Relaxed structures from a DFT study of Ta(NH2)(HF)F4 adsorbed on N-terminated ε-TaN(10-11)

They can include metastable forms and reference structures, such as a clean host or a free molecule. Learned potentials proposed many of the starting structures, and made any amorphous part.

A slab (F5H3N49Ta49), relaxed in rev-vdW-DF2 with the first 56 atoms held:
106
Lattice="10.7408 0 0 0 10.4199 0 0 0 27.5" pbc="T T F"
N 3.712 1.023 6
N 9.083 3.628 6
N 3.712 6.233 6
N 9.083 8.838 6
Ta 5.541 0 6.553
Ta 0.17 2.605 6.553
Ta 5.541 5.21 6.553
Ta 0.17 7.815 6.553
Ta 2.224 0 6.961
N 7.594 0.559 6.961
Ta 7.594 2.605 6.961
N 2.224 3.164 6.961
Ta 2.224 5.21 6.961
N 7.594 5.769 6.961
Ta 7.594 7.815 6.961
N 2.224 8.374 6.961
Ta 9.648 0 7.369
Ta 4.277 2.605 7.369
Ta 9.648 5.21 7.369
Ta 4.277 7.815 7.369
N 0.735 1.023 7.922
N 6.106 3.628 7.922
N 0.735 6.233 7.922
N 6.106 8.838 7.922
N 5.292 1.023 8.447
N 10.662 3.628 8.447
N 5.292 6.233 8.447
N 10.662 8.838 8.447
Ta 7.12 0 9
Ta 1.75 2.605 9
Ta 7.12 5.21 9
Ta 1.75 7.815 9
Ta 3.803 0 9.408
N 9.174 0.559 9.408
Ta 9.174 2.605 9.408
N 3.803 3.164 9.408
Ta 3.803 5.21 9.408
N 9.174 5.769 9.408
Ta 9.174 7.815 9.408
N 3.803 8.374 9.408
Ta 0.486 0 9.816
Ta 5.857 2.605 9.816
Ta 0.486 5.21 9.816
Ta 5.857 7.815 9.816
N 2.315 1.023 10.369
N 7.685 3.628 10.369
N 2.315 6.233 10.369
N 7.685 8.838 10.369
N 6.872 1.023 10.894
N 1.501 3.628 10.894
N 6.872 6.233 10.894
N 1.501 8.838 10.894
Ta 8.7 0 11.447
Ta 3.33 2.605 11.447
Ta 8.7 5.21 11.447
Ta 3.33 7.815 11.447
N 0.006 0.547 11.846
Ta 0.026 2.587 11.853
N 5.386 3.15 11.861
Ta 5.396 5.192 11.85
N 0.015 5.767 11.855
Ta 0.021 7.809 11.862
N 5.379 8.374 11.854
Ta 5.387 10.414 11.851
Ta 7.434 2.596 12.275
Ta 2.075 5.216 12.26
Ta 7.435 7.819 12.255
Ta 2.061 10.409 12.27
N 3.9 1.018 12.801
N 9.274 3.626 12.789
N 3.913 6.227 12.783
N 9.271 8.849 12.799
N 3.057 3.622 13.322
N 8.413 6.205 13.324
N 8.414 0.991 13.435
N 3.029 8.798 13.355
Ta 4.98 2.611 13.938
Ta 10.355 5.218 13.926
Ta 4.959 7.83 13.925
Ta 10.341 10.404 13.874
Ta 1.542 2.609 14.243
N 1.609 0.58 14.319
N 7 3.201 14.327
Ta 6.877 5.214 14.27
N 1.646 5.822 14.311
Ta 1.479 7.817 14.302
N 6.962 8.385 14.263
Ta 6.871 10.376 14.361
Ta 3.719 0.043 14.608
Ta 9.063 2.723 14.603
Ta 3.731 5.259 14.598
Ta 9.042 7.764 14.612
N 0.057 3.578 15.13
N 5.336 0.985 15.181
N 5.381 6.197 15.162
N 0.03 8.856 15.366
F 9.898 1.026 15.745
F 7.721 0.012 16.492
N 8.387 7.848 16.703
H 7.371 7.957 16.779
Ta 9.585 9.556 16.864
H 8.69 7.095 17.327
F 10.571 8.437 18.023
F 9.949 0.573 18.157
F 8.213 9.556 19.147
H 8.799 10.303 19.253

A slab (F5H3N49Ta49), relaxed in rev-vdW-DF2 with the first 56 atoms held:
106
Lattice="10.7408 0 0 0 10.4199 0 0 0 27.5" pbc="T T F"
N 3.712 1.023 6
N 9.083 3.628 6
N 3.712 6.233 6
N 9.083 8.838 6
Ta 5.541 0 6.553
Ta 0.17 2.605 6.553
Ta 5.541 5.21 6.553
Ta 0.17 7.815 6.553
Ta 2.224 0 6.961
N 7.594 0.559 6.961
Ta 7.594 2.605 6.961
N 2.224 3.164 6.961
Ta 2.224 5.21 6.961
N 7.594 5.769 6.961
Ta 7.594 7.815 6.961
N 2.224 8.374 6.961
Ta 9.648 0 7.369
Ta 4.277 2.605 7.369
Ta 9.648 5.21 7.369
Ta 4.277 7.815 7.369
N 0.735 1.023 7.922
N 6.106 3.628 7.922
N 0.735 6.233 7.922
N 6.106 8.838 7.922
N 5.292 1.023 8.447
N 10.662 3.628 8.447
N 5.292 6.233 8.447
N 10.662 8.838 8.447
Ta 7.12 0 9
Ta 1.75 2.605 9
Ta 7.12 5.21 9
Ta 1.75 7.815 9
Ta 3.803 0 9.408
N 9.174 0.559 9.408
Ta 9.174 2.605 9.408
N 3.803 3.164 9.408
Ta 3.803 5.21 9.408
N 9.174 5.769 9.408
Ta 9.174 7.815 9.408
N 3.803 8.374 9.408
Ta 0.486 0 9.816
Ta 5.857 2.605 9.816
Ta 0.486 5.21 9.816
Ta 5.857 7.815 9.816
N 2.315 1.023 10.369
N 7.685 3.628 10.369
N 2.315 6.233 10.369
N 7.685 8.838 10.369
N 6.872 1.023 10.894
N 1.501 3.628 10.894
N 6.872 6.233 10.894
N 1.501 8.838 10.894
Ta 8.7 0 11.447
Ta 3.33 2.605 11.447
Ta 8.7 5.21 11.447
Ta 3.33 7.815 11.447
N 0.008 0.567 11.825
Ta 5.394 5.196 11.848
Ta 5.388 10.412 11.837
Ta 0.013 2.602 11.856
N 5.391 3.155 11.86
N 0.013 5.766 11.86
Ta 0.02 7.808 11.859
N 5.38 8.373 11.853
Ta 7.456 2.613 12.285
Ta 2.072 5.21 12.258
Ta 7.441 7.813 12.266
Ta 2.062 10.413 12.258
N 3.905 1.016 12.788
N 9.269 3.639 12.815
N 3.906 6.229 12.785
N 9.271 8.83 12.809
N 3.053 3.608 13.333
N 3.036 8.8 13.342
N 8.39 0.99 13.361
N 8.428 6.214 13.381
Ta 10.325 0.021 13.877
Ta 5 2.61 13.942
Ta 10.372 5.208 13.928
Ta 4.967 7.835 13.919
N 1.633 0.573 14.291
Ta 1.523 2.579 14.25
N 7.013 3.207 14.32
Ta 6.842 5.206 14.26
N 1.635 5.832 14.304
Ta 1.463 7.84 14.273
N 6.978 8.386 14.283
Ta 6.894 10.386 14.366
Ta 3.716 0.041 14.598
Ta 3.719 5.25 14.591
Ta 9.129 2.537 14.717
Ta 9.04 7.85 14.66
N 0.049 3.563 15.127
N 5.361 6.189 15.15
N 5.314 0.998 15.162
N 0.018 8.924 15.29
F 7.426 10.38 16.394
F 8.667 8.239 16.639
Ta 9.537 10.223 16.724
N 8.872 1.948 16.756
H 0.515 8.462 16.888
F 0.413 0.678 17.187
H 7.951 1.967 17.205
H 9.525 2.453 17.368
F 0.209 8.619 17.806
F 8.884 10.296 18.517

A slab (F5H3N49Ta49), relaxed in rev-vdW-DF2 with the first 56 atoms held:
106
Lattice="10.7408 0 0 0 10.4199 0 0 0 27.5" pbc="T T F"
N 3.712 1.023 6
N 9.083 3.628 6
N 3.712 6.233 6
N 9.083 8.838 6
Ta 5.541 0 6.553
Ta 0.17 2.605 6.553
Ta 5.541 5.21 6.553
Ta 0.17 7.815 6.553
Ta 2.224 0 6.961
N 7.594 0.559 6.961
Ta 7.594 2.605 6.961
N 2.224 3.164 6.961
Ta 2.224 5.21 6.961
N 7.594 5.769 6.961
Ta 7.594 7.815 6.961
N 2.224 8.374 6.961
Ta 9.648 0 7.369
Ta 4.277 2.605 7.369
Ta 9.648 5.21 7.369
Ta 4.277 7.815 7.369
N 0.735 1.023 7.922
N 6.106 3.628 7.922
N 0.735 6.233 7.922
N 6.106 8.838 7.922
N 5.292 1.023 8.447
N 10.662 3.628 8.447
N 5.292 6.233 8.447
N 10.662 8.838 8.447
Ta 7.12 0 9
Ta 1.75 2.605 9
Ta 7.12 5.21 9
Ta 1.75 7.815 9
Ta 3.803 0 9.408
N 9.174 0.559 9.408
Ta 9.174 2.605 9.408
N 3.803 3.164 9.408
Ta 3.803 5.21 9.408
N 9.174 5.769 9.408
Ta 9.174 7.815 9.408
N 3.803 8.374 9.408
Ta 0.486 0 9.816
Ta 5.857 2.605 9.816
Ta 0.486 5.21 9.816
Ta 5.857 7.815 9.816
N 2.315 1.023 10.369
N 7.685 3.628 10.369
N 2.315 6.233 10.369
N 7.685 8.838 10.369
N 6.872 1.023 10.894
N 1.501 3.628 10.894
N 6.872 6.233 10.894
N 1.501 8.838 10.894
Ta 8.7 0 11.447
Ta 3.33 2.605 11.447
Ta 8.7 5.21 11.447
Ta 3.33 7.815 11.447
N 0.004 0.547 11.849
Ta 5.396 5.191 11.849
Ta 5.383 10.415 11.845
Ta 0.025 2.588 11.853
N 5.384 3.149 11.858
N 0.014 5.767 11.852
Ta 0.025 7.807 11.861
N 5.378 8.376 11.857
Ta 7.429 2.596 12.274
Ta 2.077 5.213 12.257
Ta 7.435 7.822 12.257
Ta 2.062 10.411 12.272
N 3.9 1.016 12.804
N 9.271 3.632 12.782
N 3.914 6.226 12.781
N 9.28 8.843 12.807
N 3.057 3.619 13.321
N 8.417 6.216 13.327
N 8.414 0.99 13.443
N 3.036 8.801 13.356
Ta 10.353 0 13.878
Ta 4.979 2.603 13.938
Ta 10.352 5.223 13.922
Ta 4.961 7.831 13.928
Ta 1.538 2.617 14.246
N 1.602 0.585 14.325
N 6.992 3.2 14.33
Ta 6.873 5.215 14.266
N 1.645 5.809 14.307
Ta 1.499 7.799 14.292
N 6.976 8.377 14.286
Ta 6.9 10.372 14.407
Ta 3.719 0.045 14.614
Ta 9.056 2.74 14.592
Ta 3.728 5.257 14.595
Ta 9.047 7.782 14.604
N 0.052 3.588 15.133
N 5.328 0.993 15.2
N 5.379 6.189 15.156
N 0.044 8.809 15.364
F 9.797 1.074 15.803
F 8.609 7.858 16.616
N 7.647 10.303 16.599
Ta 9.715 9.644 16.846
H 7.032 9.575 16.99
H 7.401 0.737 17.116
F 0.605 0.134 17.477
H 10.373 1.095 18.444
F 9.413 1.153 18.501
F 9.827 8.759 18.508

A slab (F5H3N49Ta49), relaxed in rev-vdW-DF2 with the first 56 atoms held:
106
Lattice="10.7408 0 0 0 10.4199 0 0 0 27.5" pbc="T T F"
N 3.712 1.023 6
N 9.083 3.628 6
N 3.712 6.233 6
N 9.083 8.838 6
Ta 5.541 0 6.553
Ta 0.17 2.605 6.553
Ta 5.541 5.21 6.553
Ta 0.17 7.815 6.553
Ta 2.224 0 6.961
N 7.594 0.559 6.961
Ta 7.594 2.605 6.961
N 2.224 3.164 6.961
Ta 2.224 5.21 6.961
N 7.594 5.769 6.961
Ta 7.594 7.815 6.961
N 2.224 8.374 6.961
Ta 9.648 0 7.369
Ta 4.277 2.605 7.369
Ta 9.648 5.21 7.369
Ta 4.277 7.815 7.369
N 0.735 1.023 7.922
N 6.106 3.628 7.922
N 0.735 6.233 7.922
N 6.106 8.838 7.922
N 5.292 1.023 8.447
N 10.662 3.628 8.447
N 5.292 6.233 8.447
N 10.662 8.838 8.447
Ta 7.12 0 9
Ta 1.75 2.605 9
Ta 7.12 5.21 9
Ta 1.75 7.815 9
Ta 3.803 0 9.408
N 9.174 0.559 9.408
Ta 9.174 2.605 9.408
N 3.803 3.164 9.408
Ta 3.803 5.21 9.408
N 9.174 5.769 9.408
Ta 9.174 7.815 9.408
N 3.803 8.374 9.408
Ta 0.486 0 9.816
Ta 5.857 2.605 9.816
Ta 0.486 5.21 9.816
Ta 5.857 7.815 9.816
N 2.315 1.023 10.369
N 7.685 3.628 10.369
N 2.315 6.233 10.369
N 7.685 8.838 10.369
N 6.872 1.023 10.894
N 1.501 3.628 10.894
N 6.872 6.233 10.894
N 1.501 8.838 10.894
Ta 8.7 0 11.447
Ta 3.33 2.605 11.447
Ta 8.7 5.21 11.447
Ta 3.33 7.815 11.447
Ta 0.018 2.599 11.839
N 5.378 3.172 11.834
Ta 0.018 7.806 11.843
N 0.009 0.562 11.855
Ta 5.385 5.201 11.854
N 0.019 5.765 11.854
N 5.386 8.369 11.851
Ta 5.392 10.412 11.857
Ta 2.067 0.002 12.261
Ta 7.428 2.599 12.269
Ta 2.081 5.215 12.276
Ta 7.444 7.811 12.255
N 3.904 1.019 12.81
N 9.279 3.622 12.794
N 3.893 6.231 12.812
N 9.272 8.835 12.783
N 8.404 0.988 13.345
N 8.419 6.208 13.336
N 3.052 8.812 13.341
N 3.025 3.603 13.405
Ta 10.33 0.027 13.923
Ta 4.945 2.62 13.914
Ta 10.371 5.214 13.941
Ta 5.005 7.804 13.913
Ta 1.466 7.837 14.247
N 1.612 0.554 14.292
N 7.001 3.179 14.315
Ta 6.875 5.189 14.253
N 1.606 5.851 14.257
N 7.009 8.413 14.3
Ta 6.851 10.415 14.276
Ta 1.576 2.548 14.443
Ta 9.108 2.65 14.601
Ta 9.085 7.856 14.59
Ta 3.681 10.387 14.621
Ta 3.699 5.232 14.741
N 5.412 6.186 15.126
N 10.707 3.606 15.183
N 10.72 8.802 15.155
N 5.398 1.032 15.259
F 3.017 5.167 16.526
F 3.295 0.169 16.636
N 2.212 2.554 16.589
Ta 4.303 2.054 16.692
H 1.99 3.458 17.028
H 1.664 1.84 17.087
F 5.039 3.599 17.467
F 5.465 1.024 17.925
H 4.353 1.329 19.091
F 3.505 1.793 19.088

A slab (F5H3N49Ta49), relaxed in rev-vdW-DF2 with the first 56 atoms held:
106
Lattice="10.7408 0 0 0 10.4199 0 0 0 27.5" pbc="T T F"
N 3.712 1.023 6
N 9.083 3.628 6
N 3.712 6.233 6
N 9.083 8.838 6
Ta 5.541 0 6.553
Ta 0.17 2.605 6.553
Ta 5.541 5.21 6.553
Ta 0.17 7.815 6.553
Ta 2.224 0 6.961
N 7.594 0.559 6.961
Ta 7.594 2.605 6.961
N 2.224 3.164 6.961
Ta 2.224 5.21 6.961
N 7.594 5.769 6.961
Ta 7.594 7.815 6.961
N 2.224 8.374 6.961
Ta 9.648 0 7.369
Ta 4.277 2.605 7.369
Ta 9.648 5.21 7.369
Ta 4.277 7.815 7.369
N 0.735 1.023 7.922
N 6.106 3.628 7.922
N 0.735 6.233 7.922
N 6.106 8.838 7.922
N 5.292 1.023 8.447
N 10.662 3.628 8.447
N 5.292 6.233 8.447
N 10.662 8.838 8.447
Ta 7.12 0 9
Ta 1.75 2.605 9
Ta 7.12 5.21 9
Ta 1.75 7.815 9
Ta 3.803 0 9.408
N 9.174 0.559 9.408
Ta 9.174 2.605 9.408
N 3.803 3.164 9.408
Ta 3.803 5.21 9.408
N 9.174 5.769 9.408
Ta 9.174 7.815 9.408
N 3.803 8.374 9.408
Ta 0.486 0 9.816
Ta 5.857 2.605 9.816
Ta 0.486 5.21 9.816
Ta 5.857 7.815 9.816
N 2.315 1.023 10.369
N 7.685 3.628 10.369
N 2.315 6.233 10.369
N 7.685 8.838 10.369
N 6.872 1.023 10.894
N 1.501 3.628 10.894
N 6.872 6.233 10.894
N 1.501 8.838 10.894
Ta 8.7 0 11.447
Ta 3.33 2.605 11.447
Ta 8.7 5.21 11.447
Ta 3.33 7.815 11.447
Ta 5.396 5.191 11.849
N 0.013 5.766 11.849
N 10.738 0.552 11.876
Ta 0.028 2.59 11.86
N 5.383 3.15 11.853
Ta 0.023 7.809 11.862
N 5.38 8.365 11.854
Ta 5.384 10.406 11.851
Ta 7.435 2.603 12.268
Ta 2.073 5.207 12.256
Ta 7.441 7.817 12.259
Ta 2.045 10.417 12.28
N 3.894 1.018 12.796
N 9.273 3.627 12.779
N 3.909 6.223 12.785
N 9.283 8.847 12.826
N 3.047 3.611 13.322
N 8.418 6.218 13.338
N 3.049 8.812 13.334
N 8.399 0.997 13.407
Ta 4.975 2.615 13.924
Ta 10.351 5.198 13.916
Ta 4.963 7.823 13.926
Ta 10.306 0.011 13.956
N 1.6 0.576 14.333
Ta 1.557 2.614 14.296
N 6.989 3.197 14.325
Ta 6.873 5.208 14.266
N 1.643 5.775 14.306
Ta 1.552 7.763 14.254
N 6.97 8.382 14.287
Ta 6.836 10.387 14.265
Ta 3.715 0.039 14.603
Ta 9.05 2.7 14.602
Ta 3.729 5.247 14.596
Ta 9.026 7.797 14.635
N 0.03 3.597 15.134
N 5.364 0.97 15.162
N 5.379 6.185 15.15
N 0.1 8.761 15.272
N 9.768 1.032 15.991
H 8.856 1.035 16.481
H 10.416 1.631 16.523
F 8.774 7.784 16.688
F 2.007 2.055 16.776
Ta 10.126 9.367 17.012
H 1.634 1.238 17.165
F 0.895 0.041 17.646
F 8.61 10.07 17.951
F 0.088 8.09 18.202
